Relaxed structures from a DFT study of a free-standing (011) film of 8 cation layers cut from antipolar orthorhombic (Pbca) ZrO2; indexed on a 10.1 × 5.3 × 5.1 Å cell, with 3 H2O taken up on each face per 74 Å² cell

They can include metastable forms, forms that only their symmetry keeps from distorting, and reference structures, such as a clean host or a free molecule. Many lattices were held, and may come from another functional. Learned potentials proposed many of the starting structures, and made any amorphous part.

A film (12 H, 70 O and 32 Zr atoms), relaxed in r2SCAN+rVV10:
114
Lattice="7.3182 0 0 0 10.0684 0 0 0 32.1" pbc="T T F"
H 2.241 1.19 7.011
H 3.616 7.3 7.16
H 6.178 1.746 7.34
O 2.98 1.194 7.622
O 4.138 6.843 7.825
O 6.835 1.845 8.032
O 1.367 7.129 8.684
H 1.332 8.102 8.665
H 5.466 7.899 8.829
H 4.341 3.346 8.854
Zr 3.229 6.202 9.521
Zr 3.127 1.067 9.57
O 6.046 7.919 9.617
O 1.429 9.823 9.634
O 5.043 0.276 9.673
O 3.981 3.02 9.688
O 1.582 4.923 9.695
O 5.276 5.256 9.701
Zr 7.058 1.028 9.817
Zr 7.174 6.125 9.856
O 1.414 2.172 10.424
O 3.284 7.889 10.576
Zr 5.017 8.918 11.311
O 6.135 2.145 11.417
Zr 5.095 3.927 11.358
Zr 1.704 3.864 11.541
O 7.044 4.762 11.476
O 3.375 5.245 11.476
O 0.54 7.152 11.47
O 3.345 0.148 11.555
Zr 1.626 8.906 11.595
O 7.006 9.786 11.553
O 3.396 2.85 12.312
O 5.224 7.153 12.393
Zr 6.915 1.18 13.187
Zr 6.948 6.193 13.198
O 1.517 0.224 13.26
O 0.7 2.892 13.294
O 5.305 4.798 13.339
O 1.622 5.257 13.335
O 2.474 7.937 13.305
O 5.169 9.854 13.265
Zr 3.51 1.157 13.448
Zr 3.551 6.205 13.413
O 5.257 2.125 14.207
O 7.103 7.95 14.226
Zr 1.498 3.868 14.994
Zr 1.514 8.903 15.005
O 2.554 2.112 15.146
O 3.435 4.802 15.077
O 7.081 5.257 15.112
O 4.391 7.147 15.129
O 7.172 0.229 15.165
Zr 5.436 8.908 15.24
O 3.498 9.834 15.19
Zr 5.417 3.868 15.28
O 7.149 2.91 16.04
O 1.676 7.152 16.059
Zr 3.408 6.195 16.819
O 5.327 0.229 16.91
Zr 3.39 1.156 16.859
O 1.652 9.834 16.937
O 4.434 2.915 16.97
O 1.743 4.806 16.987
O 5.389 5.261 17.022
O 6.27 7.95 16.953
Zr 7.312 1.16 17.097
Zr 0.008 6.194 17.105
O 1.722 2.113 17.874
O 3.567 7.937 17.892
Zr 5.313 8.905 18.65
Zr 5.274 3.859 18.687
O 3.655 0.208 18.834
O 6.35 2.125 18.796
O 7.203 4.806 18.764
O 3.519 5.265 18.761
O 0.807 7.171 18.805
O 7.307 9.839 18.841
Zr 1.876 3.87 18.901
Zr 1.908 8.884 18.914
O 3.601 2.91 19.706
O 5.429 7.212 19.785
O 1.819 0.278 20.547
Zr 7.199 1.158 20.508
O 5.479 9.915 20.544
O 0.965 2.912 20.63
O 5.451 4.818 20.624
O 1.782 5.302 20.623
Zr 7.122 6.2 20.556
Zr 3.731 6.136 20.741
O 2.69 7.918 20.682
Zr 3.809 1.145 20.786
O 5.54 2.174 21.527
O 0.093 7.893 21.673
Zr 1.65 3.94 22.245
Zr 1.77 9.034 22.282
O 3.549 4.808 22.398
O 7.243 5.142 22.405
O 4.845 7.044 22.411
O 3.782 9.788 22.428
O 0.078 0.24 22.466
O 2.777 2.144 22.48
Zr 5.698 8.998 22.53
Zr 5.597 3.863 22.581
H 4.484 6.718 23.244
H 3.354 2.158 23.27
H 0.175 1.963 23.438
O 0.141 2.936 23.419
O 1.989 8.215 24.066
O 4.69 3.231 24.282
O 5.845 8.868 24.478
H 2.641 8.309 24.762
H 5.212 2.777 24.949
H 6.584 8.871 25.089

A film (12 H, 70 O and 32 Zr atoms), relaxed in r2SCAN+rVV10:
114
Lattice="7.3182 0 0 0 10.0684 0 0 0 32.3" pbc="T T F"
H 3.518 0.996 7.018
H 3.587 7.293 7.355
O 3.034 1.15 7.828
O 4.127 6.849 8.014
H 0.002 2.905 8.096
O 6.678 2.344 8.536
H 1.316 8.098 8.845
O 1.355 7.125 8.874
H 5.465 7.912 9.035
H 4.544 3.159 9.091
Zr 3.226 6.195 9.712
Zr 3.098 1.067 9.773
O 6.045 7.927 9.823
O 1.385 9.851 9.828
O 5.063 0.284 9.86
O 3.997 3.005 9.878
O 1.569 4.918 9.886
O 5.267 5.282 9.913
Zr 7.005 1.065 10.037
Zr 7.167 6.13 10.062
O 1.429 2.175 10.642
O 3.278 7.895 10.76
Zr 5.085 3.93 11.55
Zr 5.017 8.915 11.514
O 3.351 0.159 11.734
O 6.124 2.14 11.652
Zr 1.694 3.866 11.748
O 7.037 4.762 11.678
O 3.363 5.245 11.672
O 0.537 7.158 11.673
Zr 1.619 8.915 11.789
O 7.006 9.794 11.78
O 3.395 2.862 12.525
O 5.218 7.155 12.592
Zr 6.916 1.177 13.404
Zr 6.943 6.193 13.402
O 1.528 0.228 13.461
O 0.697 2.895 13.5
O 5.299 4.799 13.538
O 1.616 5.264 13.542
O 2.475 7.943 13.496
O 5.158 9.853 13.468
Zr 3.51 1.163 13.648
Zr 3.545 6.204 13.614
O 5.253 2.121 14.424
O 7.101 7.95 14.427
Zr 1.495 3.869 15.198
Zr 1.517 8.902 15.204
O 2.552 2.113 15.349
O 3.433 4.803 15.28
O 7.076 5.257 15.314
O 4.387 7.148 15.328
O 7.174 0.225 15.368
Zr 5.433 8.907 15.443
O 3.497 9.835 15.394
Zr 5.413 3.869 15.482
O 7.148 2.911 16.243
O 1.675 7.152 16.258
Zr 3.407 6.195 17.021
O 5.328 0.23 17.111
Zr 3.392 1.157 17.06
O 1.653 9.834 17.138
O 4.431 2.919 17.175
O 1.742 4.807 17.19
O 5.387 5.262 17.226
O 6.268 7.95 17.155
Zr 7.313 1.161 17.299
Zr 0.006 6.195 17.308
O 1.722 2.114 18.077
O 3.567 7.938 18.092
Zr 5.274 3.86 18.89
Zr 5.314 8.906 18.851
O 3.657 0.209 19.036
O 6.35 2.126 18.997
O 7.203 4.807 18.967
O 3.519 5.267 18.963
O 0.807 7.172 19.006
O 7.308 9.84 19.041
Zr 1.876 3.872 19.103
Zr 1.909 8.885 19.112
O 3.6 2.912 19.909
O 5.428 7.214 19.988
O 1.82 0.279 20.746
Zr 7.201 1.159 20.706
O 5.48 9.917 20.744
O 0.965 2.913 20.832
O 5.45 4.82 20.826
O 1.781 5.303 20.826
Zr 7.121 6.2 20.761
Zr 3.73 6.137 20.944
O 2.691 7.92 20.883
Zr 3.811 1.147 20.988
O 5.541 2.176 21.727
O 0.094 7.894 21.874
Zr 1.651 3.94 22.447
Zr 1.771 9.038 22.482
O 3.549 4.808 22.601
O 7.243 5.142 22.608
O 4.845 7.044 22.613
O 3.783 9.789 22.628
O 0.079 0.242 22.664
O 2.777 2.143 22.682
Zr 5.699 8.998 22.727
Zr 5.596 3.863 22.783
H 4.488 6.719 23.448
H 3.355 2.16 23.471
H 0.175 1.964 23.642
O 0.14 2.938 23.623
O 1.983 8.223 24.27
O 4.687 3.221 24.479
O 5.85 8.869 24.675
H 2.635 8.317 24.967
H 5.208 2.765 25.146
H 6.593 8.864 25.282

A film (12 H, 70 O and 32 Zr atoms), relaxed in r2SCAN+rVV10:
114
Lattice="7.3182 0 0 0 10.0684 0 0 0 32.6" pbc="T T F"
H 3.335 0.951 6.997
H 3.584 7.279 7.386
O 3.009 1.174 7.865
O 4.129 6.843 8.047
H 0.016 2.946 8.18
O 6.683 2.375 8.594
O 1.358 7.125 8.908
H 1.318 8.098 8.885
H 4.558 3.153 9.127
H 5.472 7.918 9.07
Zr 3.23 6.194 9.747
Zr 3.102 1.071 9.804
O 5.067 0.287 9.889
O 4.003 3.006 9.911
O 1.572 4.917 9.919
O 5.27 5.285 9.95
O 6.05 7.929 9.858
O 1.386 9.851 9.862
Zr 7.007 1.069 10.073
Zr 7.17 6.131 10.098
O 1.435 2.174 10.681
O 3.281 7.896 10.792
Zr 5.019 8.916 11.548
Zr 5.088 3.93 11.584
O 6.126 2.14 11.69
O 7.041 4.762 11.714
O 3.366 5.245 11.707
O 0.541 7.159 11.708
O 3.354 0.162 11.764
Zr 1.697 3.867 11.784
Zr 1.621 8.918 11.82
O 7.008 9.796 11.815
O 3.399 2.864 12.56
O 5.222 7.156 12.626
Zr 6.919 1.177 13.441
Zr 6.946 6.194 13.438
O 1.531 0.228 13.495
O 0.7 2.895 13.537
O 2.478 7.944 13.529
O 5.159 9.853 13.502
O 5.302 4.8 13.573
O 1.619 5.264 13.577
Zr 3.549 6.206 13.648
Zr 3.512 1.163 13.682
O 5.256 2.12 14.461
O 7.102 7.95 14.463
Zr 1.5 3.869 15.233
Zr 1.518 8.901 15.236
O 3.436 4.803 15.315
O 7.079 5.255 15.349
O 7.175 0.225 15.403
O 2.558 2.115 15.384
O 4.39 7.146 15.362
O 3.497 9.834 15.428
Zr 5.415 3.868 15.518
Zr 5.433 8.907 15.48
O 7.15 2.91 16.282
O 1.676 7.152 16.292
O 5.329 0.229 17.146
Zr 3.394 1.156 17.094
Zr 3.41 6.194 17.058
O 4.436 2.917 17.213
O 1.746 4.807 17.226
O 6.267 7.948 17.191
O 1.651 9.838 17.171
Zr 7.309 1.161 17.338
O 5.389 5.26 17.26
Zr 0.007 6.193 17.341
O 1.724 2.112 18.113
O 3.569 7.942 18.114
Zr 5.277 3.858 18.928
Zr 5.312 8.899 18.892
O 6.348 2.12 19.044
O 7.206 4.799 18.998
O 3.523 5.263 19.002
O 0.807 7.168 19.037
O 3.667 0.21 19.073
Zr 1.879 3.869 19.137
Zr 1.906 8.887 19.133
O 7.295 9.834 19.079
O 3.603 2.907 19.95
O 5.426 7.199 20.014
O 1.817 0.268 20.759
Zr 7.205 1.146 20.753
Zr 7.13 6.198 20.79
O 5.473 9.901 20.811
O 0.966 2.906 20.868
O 5.46 4.819 20.869
O 1.785 5.302 20.861
O 2.697 7.924 20.885
Zr 3.808 1.147 21.028
Zr 3.736 6.134 20.99
O 5.543 2.168 21.782
O 0.069 7.893 21.889
Zr 1.655 3.934 22.477
Zr 1.813 8.996 22.503
O 3.556 4.778 22.625
O 0.119 0.216 22.71
O 2.774 2.134 22.718
O 7.254 5.149 22.657
O 4.822 7.057 22.666
O 3.756 9.776 22.685
Zr 5.598 3.871 22.827
Zr 5.72 8.992 22.77
H 3.351 2.143 23.507
H 4.272 6.903 23.452
H 0.189 1.965 23.684
O 0.15 2.938 23.666
O 2.125 7.686 23.979
H 1.468 7.113 24.382
O 4.699 3.227 24.53
O 5.833 8.885 24.705
H 5.245 2.793 25.192
H 5.631 9.137 25.603
